Relaxed surfaces of K2Li4Lu4O9 (C2/m)

Miller indices refer to the conventional cell with roughly a = 11.5 Å, b = 3.3 Å, c = 14.2 Å, beta = 118.3°. A slab's termination, or an adsorbate's site, needn't be the most stable one. Unless it was free, the lattice is the bulk crystal's, which may come from another functional.

A (001) slab (2 K, 4 Li, 4 Lu and 9 O atoms), relaxed in r2SCAN with the first 5 atoms held:
19
Lattice="3.3332 0 0 -1.6666 5.791 0 0 0 26.1797" pbc="T T F"
Lu 1.667 3.146 11.303
O 0 1.788 11.82
K 1.667 0.079 13.397
O 1.667 3.653 13.412
Li 0 2.65 13.53
Li 1.667 0.621 7.768
K 0 3.567 8.039
O 1.667 5.645 7.955
O 1.667 1.812 9.445
Lu 0 0.454 9.998
O 0 4.684 10.661
O 0 1.989 15.304
Lu 1.667 3.306 15.599
O 0 4.901 15.995
Li 0 0.404 16.187
O 1.667 3.283 17.928
Lu 0 4.864 18.085
O 0 0.348 18.216
Li 0 2.115 18.166

A (001) slab (2 K, 4 Li, 4 Lu and 9 O atoms), relaxed in r2SCAN:
19
Lattice="3.3332 0 0 -1.6666 5.791 0 0 0 26.5543" pbc="T T F"
Li 1.667 3.292 7.758
O 0 4.563 7.954
Lu 0 0.205 8.403
O 1.667 1.63 8.59
Li 1.667 0.988 10.42
K 0 3.5 10.462
O 1.667 5.762 10.509
O 1.667 1.81 12.125
Lu 0 0.454 12.64
O 0 4.695 13.277
Lu 1.667 3.146 13.914
O 0 1.789 14.429
O 1.667 3.629 16.046
K 1.667 0.1 16.092
Li 0 2.612 16.134
O 0 1.97 17.964
Lu 1.667 3.395 18.151
O 0 4.828 18.6
Li 0 0.307 18.796

A (10-1) slab (8 K, 16 Li, 16 Lu and 36 O atoms), relaxed in r2SCAN:
76
Lattice="6.6664 0 0 0 13.3724 0 0 0 26.4046" pbc="T T F"
K 3.333 9.765 8.203
K 0 10.387 8.186
O 0 12.986 8.222
Li 1.674 6.036 8.373
Li 4.993 6.036 8.373
O 1.684 7.907 9.06
O 4.983 7.907 9.06
O 0 5.267 9.232
O 3.333 5.256 9.237
Lu 1.524 0.074 9.592
Lu 5.142 0.074 9.592
O 1.649 2.157 9.917
O 5.018 2.157 9.917
O 1.667 11.214 10.115
O 4.999 11.214 10.115
Lu 0 7.196 10.295
Lu 3.333 7.17 10.351
Li 1.66 9.345 10.428
Li 5.006 9.345 10.428
Lu 1.668 4.206 10.536
Lu 4.998 4.206 10.536
Li 3.333 1.976 10.72
Li 0 2.06 10.822
O 3.333 0.018 10.898
O 0 0.064 11.085
O 3.333 9.128 11.327
O 0 9.114 11.355
Lu 3.333 11.293 11.546
O 1.663 6.286 11.566
O 5.003 6.286 11.566
Lu 0 11.234 11.594
O 0 3.711 11.862
O 3.333 3.701 11.856
Li 0 5.597 12.635
Li 3.333 5.589 12.65
K 1.688 1.013 13.032
K 4.979 1.013 13.032
O 1.659 11.339 13.202
O 5.007 11.339 13.202
K 1.688 8.292 13.372
K 4.979 8.292 13.372
Li 0 3.708 13.77
Li 3.333 3.717 13.754
O 0 5.595 14.542
O 3.333 5.605 14.549
O 1.663 3.02 14.839
O 5.003 3.02 14.839
Lu 0 11.444 14.811
Lu 3.333 11.385 14.858
O 0 0.191 15.05
O 3.333 0.178 15.078
O 0 9.241 15.32
O 3.333 9.287 15.506
Li 0 7.246 15.583
Li 3.333 7.33 15.685
Lu 1.668 5.1 15.869
Lu 4.998 5.1 15.869
Li 1.66 13.333 15.977
Li 5.006 13.333 15.977
Lu 0 2.11 16.109
Lu 3.333 2.136 16.054
O 1.667 11.464 16.29
O 4.999 11.464 16.29
O 1.649 7.149 16.487
O 5.018 7.149 16.487
Lu 1.524 9.232 16.813
Lu 5.142 9.232 16.813
O 0 4.039 17.172
O 3.333 4.049 17.168
O 1.684 1.399 17.344
O 4.983 1.399 17.344
Li 1.674 3.269 18.032
Li 4.993 3.269 18.032
O 0 9.693 18.183
K 0 12.291 18.219
K 3.333 12.913 18.202

A (20-1) slab (4 K, 8 Li, 8 Lu and 18 O atoms), relaxed in r2SCAN:
38
Lattice="3.3332 0 0 1.6666 12.5688 0 0 0 26.9177" pbc="T T F"
O 1.667 12.556 8.011
Li 1.667 10.576 8.299
O 1.667 8.596 8.386
Li 1.667 6.763 8.466
Lu 1.667 0.154 9.209
K 3.333 3.569 9.339
O 3.333 6.279 9.614
Lu 3.333 8.649 9.692
O 3.333 10.769 9.782
O 3.333 1.137 10.708
O 1.667 3.881 11.328
Lu 1.667 6.103 11.297
O 1.667 8.306 11.325
K 1.667 10.95 11.955
Lu 1.667 1.819 12.108
Li 3.333 4.113 12.373
Li 3.333 8.221 12.536
O 3.333 6.059 12.68
O 3.333 2.479 13.431
O 1.667 0.045 13.487
O 3.333 9.034 14.238
Li 3.333 6.872 14.381
Li 3.333 10.98 14.545
Lu 3.333 0.705 14.81
K 1.667 4.143 14.963
O 1.667 6.787 15.592
Lu 1.667 8.99 15.621
O 1.667 11.212 15.59
O 1.667 1.387 16.21
O 3.333 4.324 17.136
Lu 3.333 6.444 17.226
O 3.333 8.814 17.304
K 3.333 11.524 17.579
Lu 3.333 2.371 17.709
O 1.667 6.497 18.531
Li 1.667 8.33 18.452
Li 1.667 4.517 18.618
O 1.667 2.537 18.906

A (11-1) slab (8 K, 16 Li, 16 Lu and 36 O atoms), relaxed in r2SCAN:
76
Lattice="6.0261 0 0 -1.5139 12.5881 0 0 0 27.9805" pbc="T T F"
Li 1.506 5.118 7.662
O 3.029 4.357 7.916
Li 3.629 2.65 7.971
O -0.08 9.738 8.119
O 2.981 0.902 8.183
Lu 0.155 11.848 8.357
O 0.087 5.538 8.676
Lu -0.188 7.645 8.654
K 3.279 9.888 9.118
K 1.039 2.714 9.163
O 4.508 12.53 9.436
Lu 4.113 4.984 9.541
O 4.105 7.383 9.733
O 4.498 2.864 9.968
Lu 4.025 0.758 10.065
O 1.222 11.465 10.11
Li 0.409 9.792 10.173
O 0.905 7.938 10.367
Li 0.79 5.656 10.638
Li 2.547 7.217 10.918
O 2.516 5.035 11.061
O 2.322 1.379 11.402
Li 3.145 3.119 11.411
O -1.003 10.043 11.436
Lu -0.562 12.169 11.438
Lu -0.842 7.863 11.775
O -0.663 5.665 11.962
K 0.18 3.097 12.346
K 2.467 10.194 12.428
O 5.109 0.318 12.456
O 3.276 7.621 12.87
Lu 3.421 5.368 13.003
O 3.636 3.211 13.311
Li -0.468 10.113 13.344
Lu 3.182 1.086 13.404
O 0.372 11.832 13.385
O 0.082 8.256 13.66
Li 0.023 5.994 13.849
Li 1.724 7.586 14.132
O 1.665 5.324 14.32
O 1.374 1.747 14.596
Li 2.215 3.466 14.636
Lu -1.435 12.494 14.577
O 4.137 10.369 14.669
Lu 4.352 8.211 14.978
O 4.497 5.959 15.11
O 4.178 0.673 15.524
K 5.306 3.386 15.553
K 1.567 10.482 15.634
O 2.41 7.915 16.018
Lu 2.589 5.716 16.205
Lu 2.309 1.411 16.542
O 2.75 3.537 16.544
Li 4.628 10.46 16.57
O -0.576 12.201 16.578
O -0.77 8.544 16.919
Li 5.226 6.362 17.063
Li 0.957 7.923 17.342
O 0.841 5.641 17.613
Li 1.338 3.788 17.808
Lu 5.261 0.234 17.916
O 0.524 2.114 17.87
O 3.275 10.715 18.012
O 3.668 6.196 18.247
Lu 3.66 8.596 18.439
O 3.264 1.049 18.545
K 0.707 10.865 18.818
K 4.494 3.691 18.862
Lu 1.935 5.935 19.326
O 1.659 8.041 19.304
Lu 1.591 1.731 19.624
O 0.279 0.09 19.798
O 1.827 3.842 19.861
Li 4.144 10.929 20.01
O 4.744 9.222 20.064
Li 0.241 8.461 20.319
